Relaxed structures: amorphous Sn57Si25W18 oxide

A learned potential made each cell by melting and quenching, and DFT then relaxed it at 0 K.

A cell of the glass, with its volume free (O70Si8Sn18W6), relaxed in r2SCAN+rVV10:
102
Lattice="11.0914 0 0 0 11.0914 0 0 0 11.0914" pbc="T T T"
O 3.797 10.064 0.247
O 2.447 5.312 0.346
O 1.489 2.102 0.479
O 8.115 7.366 0.535
W 10.059 6.962 0.627
O 5.632 3.918 0.713
O 6.166 8.971 0.662
O 10.957 10.929 0.88
O 7.805 1.788 1.039
O 0.654 7.617 1.249
Si 5.073 10.055 1.263
O 5.672 0.438 1.513
Sn 2.851 6.84 1.474
Sn 6.457 7.163 1.61
O 9.676 6.01 2.118
O 4.741 6.236 2.058
Sn 0.67 1.117 2.163
Si 6.944 1.168 2.246
O 9.637 8.815 2.355
Sn 5.568 4.185 2.649
O 7.147 5.524 2.64
O 4.68 9.392 2.661
O 1.684 10.538 2.715
O 3.781 3.401 2.789
O 2.488 7.971 2.996
Sn 0.548 8.841 2.987
O 7.76 10.993 3.046
O 10.031 1.498 3.103
O 7.099 8.348 3.115
O 6.496 2.368 3.244
O 1.372 2.485 3.372
W 8.432 9.389 3.661
Sn 8.831 5.639 3.82
Si 2.637 3.317 3.895
O 0.156 7.055 4.006
Sn 3.315 9.709 4.034
O 2.14 4.879 4.144
O 10.599 4.553 4.171
O 10.308 9.87 4.406
O 3.791 0.458 4.526
O 8.274 3.912 4.627
Sn 9.908 2.63 4.679
O 5.727 4.424 4.689
O 8.81 7.384 4.748
O 1.487 9.189 4.872
W 0.852 5.829 5.066
O 3.012 2.808 5.388
O 7.958 9.603 5.465
O 8.017 1.697 5.553
W 6.702 3.178 5.589
O 4.207 8.844 5.59
O 1.204 0.54 5.773
Si 3.798 1.439 5.791
O 5.337 2.062 5.951
O 2 6.837 5.97
W 0.309 10.191 6.042
O 10.69 2.702 6.427
O 10.88 5.482 6.527
O 9.943 0.066 6.736
Sn 8.487 7.871 6.727
O 6.853 6.765 6.757
Sn 7.907 0.016 6.889
Sn 3.133 8.226 7.045
O 10.404 8.501 6.951
O 5.984 10.91 6.981
O 6.966 3.991 7.131
O 3.47 0.904 7.275
O 1.522 9.434 7.421
O 9.079 6.3 8.138
O 3.62 6.661 8.067
O 8.099 9.345 8.119
Sn 10.161 2.171 8.237
Si 10.563 5.55 8.168
O 8.232 1.461 8.29
Sn 4.844 0.166 8.52
Sn 7.004 5.766 8.458
O 0.984 1.594 8.74
O 10.499 4.058 8.742
O 0.644 6.573 8.7
O 3.958 9.387 8.763
Sn 0.182 8.571 8.857
O 2.591 3.805 9.281
O 10.766 10.463 9.263
O 5.124 4.867 9.374
O 6.49 7.338 9.576
O 5.998 2.309 9.721
Sn 3.3 5.686 9.682
O 6.313 10.742 9.809
O 3.574 1.116 9.886
W 2.165 2.187 9.91
O 7.529 4.463 9.892
O 1.724 8.839 10.101
Sn 7.591 8.889 10.065
O 9.791 1.561 10.232
O 9.811 8.204 10.237
Si 3.29 8.994 10.227
Sn 7.593 1.205 10.253
Si 6.072 3.841 10.282
Si 10.147 11.061 10.601
O 10.476 5.621 10.772
O 3.783 7.521 10.833
O 8.59 10.508 10.846

A cell of the glass, with its volume free (O67Si8Sn18W5), relaxed in r2SCAN+rVV10:
98
Lattice="10.9059 0 0 0 10.9059 0 0 0 10.9059" pbc="T T T"
O 0.162 2.773 0.104
O 6.222 7.794 0.195
O 0.351 8.422 0.438
O 10.422 10.837 0.503
O 9.675 6.181 0.639
O 5.826 10.436 0.634
O 2.548 3.914 0.708
O 8.529 9.108 1.027
O 6.527 2.001 1.213
Sn 1.373 10.129 1.19
W 3.639 5.222 1.348
O 1.456 6.065 1.329
O 7.621 4.472 1.378
O 2.837 8.958 1.647
O 1.605 1.285 1.663
W 6.71 8.58 1.696
O 5.064 4.192 1.797
Si 6.087 0.6 1.859
Si 6.543 3.443 1.965
Sn 10.865 2.444 2.153
O 9.095 1.643 2.261
Sn 9.22 10.621 2.268
Sn 8.779 5.635 2.436
O 10.47 4.366 2.507
O 3.743 6.521 2.588
O 7.452 7.198 2.562
O 7.201 10.511 2.568
O 5.298 8.73 2.795
O 4.925 0.728 2.933
O 0.218 10.021 2.916
O 10.147 6.918 3.223
O 2.487 4.334 3.43
Sn 0.929 5.632 3.387
O 6.834 3.125 3.49
Sn 3.367 8.398 3.481
O 2.836 10.494 3.751
O 1.554 7.482 3.98
O 0.262 1.995 4.101
O 9.029 9.714 4.206
Sn 10.725 8.503 4.285
Si 4.237 0.598 4.406
O 3.168 1.892 4.435
O 8.406 5.159 4.436
Sn 1.338 0.52 4.711
Si 3.159 3.531 4.722
O 4.647 4.04 4.989
O 0.085 4.932 5.083
O 3.829 7.73 5.314
O 5.57 1.282 5.392
Sn 6.37 3.09 5.362
O 0.668 9.749 5.613
O 4.144 10.365 5.615
O 8.412 2.834 5.749
W 9.39 4.394 5.767
Si 8.538 9.652 5.797
O 6.969 9.506 5.902
O 2.168 3.64 5.985
O 9.519 8.3 6.156
O 1.716 1.218 6.622
O 9.024 10.897 6.725
O 0.926 6.616 6.867
Si 3.717 8.096 6.859
Sn 5.611 10.617 6.899
O 8.82 5.289 7.15
O 6.351 3.862 7.205
Si 1.594 2.826 7.325
O 10.894 3.382 7.332
O 2.375 8.929 7.421
Sn 0.175 8.29 7.509
O 5.068 8.708 7.606
O 3.746 6.673 7.801
O 6.803 0.856 7.974
Si 8.37 0.441 8.182
Sn 1.979 5.671 8.222
Sn 2.003 10.812 8.203
O 4.032 0.308 8.282
O 2.52 3.82 8.379
O 0.191 9.985 8.562
O 1.384 1.839 8.838
W 6.901 4.602 8.756
O 6.541 6.396 8.765
O 9.244 1.56 8.9
O 8.257 9.998 9.11
O 10.123 7.613 9.233
Sn 10.209 3.235 9.264
Sn 4.969 7.423 9.406
O 8.474 4.149 9.534
O 0.305 5.087 9.549
O 1.852 6.997 9.692
O 5.765 3.979 9.861
O 3.924 8.88 10.056
Sn 9.745 9.374 10.197
O 2.194 10.815 10.319
Sn 4.324 10.769 10.254
Sn 2.156 2.151 10.75
O 4.152 6.011 10.75
W 0.367 6.597 10.8
O 4.073 1.705 10.87

A cell of the glass, with its volume free (O70Si8Sn18W6), relaxed in r2SCAN+rVV10:
102
Lattice="11.2368 0 0 0 11.2368 0 0 0 11.2368" pbc="T T T"
Si 10.201 7.118 0.03
O 1.936 1.638 0.08
O 2.277 10.223 0.313
Sn 11.231 1.484 0.71
O 4.825 3.358 0.732
O 9.35 0.736 0.838
Sn 2.296 6.762 0.76
O 11.173 3.57 1.012
O 7.528 4.654 0.975
O 4.687 9.112 1.181
O 4.108 5.976 1.505
Si 3.159 9.621 1.503
O 10.094 7.027 1.604
O 7.229 7.458 1.769
O 2.438 3.549 1.864
O 1.115 5.82 1.971
O 2.413 8.276 2.017
Si 0.985 4.25 2.075
O 7.235 10.861 2.089
Sn 5.323 7.526 2.164
W 8.879 11.178 2.402
Si 7.554 4.476 2.545
Sn 4.249 4.052 2.629
O 9.638 9.564 2.596
O 11.009 1.199 2.713
O 3.277 10.734 2.743
O 7.992 2.956 2.927
Sn 8.84 7.662 2.939
O 4.565 2.035 3.113
O 6.079 4.833 3.172
O 8.674 5.427 3.28
O 0.341 3.979 3.567
W 3.727 0.743 4.016
O 8.767 0.772 4.087
O 2.159 1.666 4.104
O 4.911 7.511 4.07
O 7.596 8.771 4.189
Si 8.273 2.292 4.382
O 3.744 4.675 4.433
O 10.191 7.15 4.422
Sn 0.276 2.092 4.505
Sn 10.175 5.084 4.606
O 5.24 11.178 4.682
O 9.65 3.05 4.971
Sn 5.157 5.873 5.133
O 6.974 2.377 5.274
O 0.03 0.398 5.542
O 7.087 6.058 5.547
O 2.546 10.793 5.659
O 0.549 5.624 5.848
O 4.088 1.839 5.885
W 7.505 9.223 5.922
O 0.629 8.886 6.107
O 1.122 3.114 6.199
Sn 5.934 1.021 6.294
O 7.545 10.968 6.284
O 9.373 5.637 6.419
Sn 10.599 7.349 6.45
O 8.989 8.605 6.641
W 1.06 10.572 6.601
O 6.104 8.589 6.772
Si 7.798 5.598 6.929
Si 1.165 4.704 7.103
O 5.01 5.718 7.086
Sn 2.766 2.275 7.264
O 7.519 4.08 7.329
O 4.861 10.822 7.295
O 2.706 4.215 7.623
O 1.863 6.345 7.799
O 10.522 10.82 7.778
O 1.561 0.8 7.87
O 6.259 1.867 8.026
O 8.931 1.99 8.131
O 3.929 8.082 8.071
O 0.034 4.376 8.216
O 7.758 6.602 8.169
Si 7.517 2.821 8.336
O 10.738 7.54 8.381
Sn 3.724 5.941 8.51
W 4.954 9.485 8.467
O 1.669 9.73 8.477
W 9.891 0.642 9.066
Sn 1.305 7.856 9.053
O 3.33 1.887 9.233
O 6.495 9.123 9.365
O 4.409 4.485 9.723
O 4.036 10.371 9.711
O 8.571 11.012 9.678
O 7.401 3.376 9.843
Sn 2.181 0.083 9.869
Sn 7.54 7.508 9.856
O 10.494 2.325 10.15
O 2.956 7.138 10.13
Sn 11.061 4.226 10.152
O 0.105 0.064 10.309
O 9.854 5.694 10.545
O 6.042 6.461 10.51
O 1.772 4.669 10.569
O 9.138 8.206 10.668
Sn 3.139 3.201 10.794
Sn 6.146 4.491 10.83
O 0.546 7.524 10.939

A cell of the glass, with its volume free (O70Si8Sn18W6), relaxed in r2SCAN+rVV10:
102
Lattice="11.332 0 0 0 11.332 0 0 0 11.332" pbc="T T T"
O 0.732 6.582 0.067
O 0.981 2.469 0.231
O 7.016 10.759 0.203
Sn 2.596 1.149 0.252
O 6.511 2.365 0.337
W 7.33 8.976 0.539
Sn 2.57 6.672 0.814
O 4.117 -0.001 0.883
O 2.905 8.628 0.89
O 2.519 4.749 1.042
O 9.066 9.229 1.115
O 1.145 0.026 1.192
O 9.397 1.154 1.205
O 9.137 3.735 1.293
O 4.542 6.543 1.661
Sn 1.171 3.565 1.884
O 7.266 5.51 1.934
O 6.518 8.537 1.967
Sn 1.79 9.695 2.027
O 2.903 2.19 2.069
O 0.175 8.627 2.069
Si 9.45 2.356 2.284
Sn 9.273 5.487 2.354
Si 9.954 8.786 2.424
O 11.294 5.242 2.487
O 4.854 3.94 2.685
W 5.608 5.531 2.652
O 10.953 2.575 2.806
O 9.355 7.351 2.882
O 8.136 2.279 3.218
O 2.154 6.97 3.307
O 9.77 9.958 3.485
O 5.317 1.656 3.731
O 2.092 3.86 3.681
W 3.74 2.499 3.775
O 2.59 9.795 3.848
O 8.915 4.829 4.179
Sn 1.08 5.482 4.172
O 6.419 10.504 4.193
Sn 7.241 0.95 4.331
O 5.678 5.969 4.366
O 2.779 1.254 4.641
Sn 2.636 7.99 4.989
Si 10.042 10.555 4.991
O 8.95 0.399 5.134
O 0.209 11.18 5.062
O 4.028 3.574 5.263
O 4.568 8.003 5.417
O 11.191 4.667 5.518
Sn 2.094 10.942 5.581
Sn 5.732 9.634 5.789
O 1.839 6.322 5.857
W 9.117 4.854 5.979
O 7.03 8.024 5.982
O 9.808 9.331 6.004
O 6.73 1.517 6.255
O 9.007 3.046 6.305
O 7.399 5.212 6.392
Sn 5.795 6.482 6.424
O 9.723 6.587 6.415
O 1.963 9.151 6.389
O 4.299 10.895 6.437
Si 3.82 3.786 6.907
Sn 8.706 8.175 7.123
O 4.605 5.178 7.228
O 7.035 10.324 7.239
O 2.261 3.917 7.326
Sn 0.769 5.186 7.294
O 2.175 0.553 7.438
O 4.446 2.459 7.571
W 7.329 0.741 7.75
O 10.201 4.553 7.848
O 9.086 0.595 7.858
O 0.18 1.972 7.933
O 5.06 7.865 7.977
O 0.028 10.577 8.137
Sn 4.038 0.632 8.205
Sn 9.703 2.614 8.162
Si 0.847 0.601 8.386
O 7.695 6.912 8.408
O 0.961 6.459 8.724
O 9.158 9.112 8.78
O 7.659 2.395 8.852
O 5.945 0.422 9.064
O 3.623 10.062 9.181
Si 10.519 9.786 9.293
W 4.36 8.44 9.507
Si 8.31 6.412 9.817
O 9.92 6.488 9.939
O 0.164 8.65 9.905
O 1.27 0.596 9.962
Si 0.12 7.028 9.992
O 3.897 1.538 10.092
O 9.887 2.498 10.202
O 7.804 4.924 10.176
O 3.427 7.094 10.214
O 10.044 10.83 10.423
O 5.731 8.773 10.571
Sn 8.075 3.128 10.824
Sn 5.583 0.738 11.112
O 7.772 7.358 11.056
Sn 10.915 0.984 11.284

A cell of the glass, with its volume free (O70Si8Sn18W6), relaxed in r2SCAN+rVV10:
102
Lattice="11.4244 0 0 0 11.4244 0 0 0 11.4244" pbc="T T T"
O 7.276 5.137 0.229
O 5.934 0.369 0.339
O 0.312 8.024 0.419
Sn 10.298 6.545 0.455
O 4.751 3.24 0.639
O 3.358 7.959 0.785
Sn 1.759 0.754 0.873
O 2.099 10.175 0.953
O 0.558 2.527 1.055
O 9.077 7.931 1.159
O 8.045 10.29 1.236
W 1.718 8.503 1.437
Sn 7.52 0.795 1.478
O 9.572 1.121 1.49
Sn 5.218 7.899 1.535
Sn 0.893 4.534 1.582
Sn 6.337 4.426 1.833
O 4.937 5.912 1.926
O 3.215 1.481 2.021
Si 3.836 2.932 1.987
O 7.256 2.714 2.105
O 2.792 4.19 2.118
O 10.563 5.554 2.209
O 1.708 6.48 2.17
W 8.56 9.056 2.446
O 0.695 0.35 2.583
Sn 10.882 1.963 2.774
O 6.548 8.856 2.777
O 7.525 5.52 2.936
O 1.135 8.956 3.095
O 9.938 9.962 3.135
O 4.895 3.338 3.162
Sn 3.309 6.084 3.276
O 4.169 7.975 3.322
O 7.341 0.451 3.428
O 0.454 3.659 3.407
O 9.39 3.1 3.654
O 8.628 7.734 3.786
Sn 0.251 10.506 4.126
Sn 7.655 2.204 4.244
Sn 10.363 4.833 4.183
Si 7.788 6.399 4.266
O 10.831 1.009 4.576
Sn 5.594 8.7 4.673
O 2.109 7.206 4.899
O 3.707 5.18 4.965
O 6.437 6.917 4.959
O 4.559 10.377 4.989
O 1.977 10.952 5.133
O 6.64 3.545 5.199
O 8.855 5.584 5.173
O 4.004 1.587 5.298
Sn 4.711 3.471 5.276
O 7.296 9.751 5.294
O 0.279 5.405 5.557
O 10.971 9.816 5.844
O 8.581 1.482 5.87
Si 10.162 1.673 5.939
W 3.413 0.031 6.054
O 10.622 3.213 6.156
O 4.442 7.79 6.231
W 2.838 7.165 6.487
Si 0.279 4.306 6.74
O 6.306 0.273 7.011
O 1.709 3.552 6.952
W 7.307 10.297 7.004
O 10.833 0.789 7.082
O 4.374 3.587 7.207
Si 10.661 10.592 7.228
O 3.967 10.251 7.429
O 2.42 0.835 7.451
O 2.86 5.74 7.639
O 2.132 8.467 7.559
O 6.533 8.758 7.578
O 9.059 10.381 7.577
Si 2.98 4.102 7.807
O 11.3 5.001 8.132
O 0.127 10.358 8.52
Si 3.163 9.4 8.562
O 8.504 4.118 8.828
O 6.836 6.622 9.118
Sn 1.283 0.483 9.161
O 4.145 8.309 9.236
O 5.624 1.346 9.398
O 11.236 2.209 9.388
O 2.977 3.772 9.38
Sn 6.068 8.476 9.511
O 6.787 10.391 9.468
O 2.469 10.328 9.627
O 5.849 4.066 9.689
Sn 10.473 4.244 9.706
W 7.329 5.046 9.83
Sn 4.352 2.606 10.16
Si 6.605 0.384 10.265
O 9.359 5.986 10.263
O 2.687 1.405 10.579
O 8.13 0.959 10.658
O 0.249 0.198 11.009
Sn 10.113 1.505 10.972
O 0.342 5.23 11.202
O 9.606 3.385 11.256
O 6.324 8.17 11.418

A cell of the glass, with its volume free (O67Si8Sn18W5), relaxed in r2SCAN+rVV10:
98
Lattice="11.0041 0 0 0 11.0041 0 0 0 11.0041" pbc="T T T"
O 1.881 1.198 0.096
Sn 1.474 3.071 0.41
O 5.469 10.255 0.442
Sn 8.736 7.791 0.632
O 10.84 7.836 0.561
O 2.896 9.657 0.589
W 4.036 6.735 0.696
O 7.558 1.276 0.938
O 8.205 9.63 0.91
O 10.736 3.777 1.012
O 2.408 6.954 1.349
O 4.816 5.396 1.624
Sn 2.246 0.174 1.729
O 2.719 3.457 1.832
O 6.44 3.408 1.853
O 4.853 8.019 1.958
Sn 1.023 8.297 2.11
O 0.44 10.256 2.08
O 4.098 0.28 2.543
Si 10.124 3.529 2.492
O 8.499 7.17 2.488
O 9.674 1.967 2.735
Sn 7.914 0.852 2.828
Si 5.605 4.439 2.771
O 9.014 4.636 2.787
W 4.949 9.682 2.795
O 6.617 10.197 2.947
O 2.601 9.16 3.102
O 1.465 1.25 3.273
Si 8.205 5.902 3.433
O 6.646 5.444 3.489
O 0.342 3.74 3.579
O 0.345 7.189 3.57
O 9.265 10.601 3.617
Sn 2.569 3.606 3.798
O 4.566 3.758 3.797
W 10.94 0.229 3.924
O 2.32 5.508 4.173
O 6.895 1.586 4.307
O 4.63 9.298 4.521
Si 1.175 6.446 4.759
O 0.649 9.88 4.792
O 8.608 6.286 4.974
Sn 2.63 9.178 5.131
O 10.69 1.341 5.316
O 8.844 3.5 5.333
Sn 10.78 3.371 5.491
O 1.859 3.05 5.65
O 0.013 5.57 5.653
O 5.23 6.496 5.762
O 1.895 7.497 5.764
Sn 7.414 2.321 6.026
Si 9.556 6.198 6.274
O 7.624 9.986 6.26
O 2.817 10.545 6.452
O 10.034 7.623 6.873
O 5.864 0.78 7.02
O 6.209 3.41 7.091
O 5.293 9.024 7.063
Si 6.348 10.261 7.237
W 5.383 7.15 7.321
O 8.693 1.636 7.494
O 0.018 3.508 7.475
O 9.037 5.252 7.534
O 10.211 10.372 7.529
O 7.369 7.438 7.638
Sn 8.745 8.984 7.573
Sn 1.96 3.028 7.767
O 3.117 4.621 7.78
O 3.64 7.169 8.011
O 0.915 1.144 8.242
O 3.367 1.706 8.155
Sn 2.34 10.726 8.326
Sn 5.271 2.261 8.396
W 9.974 0.925 8.524
O 5.833 5.755 8.459
Si 2.841 5.921 8.687
O 7.045 9.922 8.721
O 1.276 6.32 8.76
Sn 7.739 5.967 9.084
Sn 10.204 4.22 9.236
O 1.362 9.25 9.192
O 4.054 10.409 9.245
Sn 0.138 7.745 9.465
O 9.283 8.433 9.462
O 6.696 1.428 9.611
O 1.316 3.861 9.645
O 10.154 2.343 9.773
O 9.24 0.038 9.855
O 8.075 4.095 9.88
O 9.859 6.038 9.895
O 5.033 3.357 10.063
O 3.44 5.754 10.239
O 4.523 8.028 10.426
Si 4.212 9.632 10.634
Sn 7.293 10.738 10.576
O 7.247 6.821 10.8
Sn 6.761 2.971 10.968
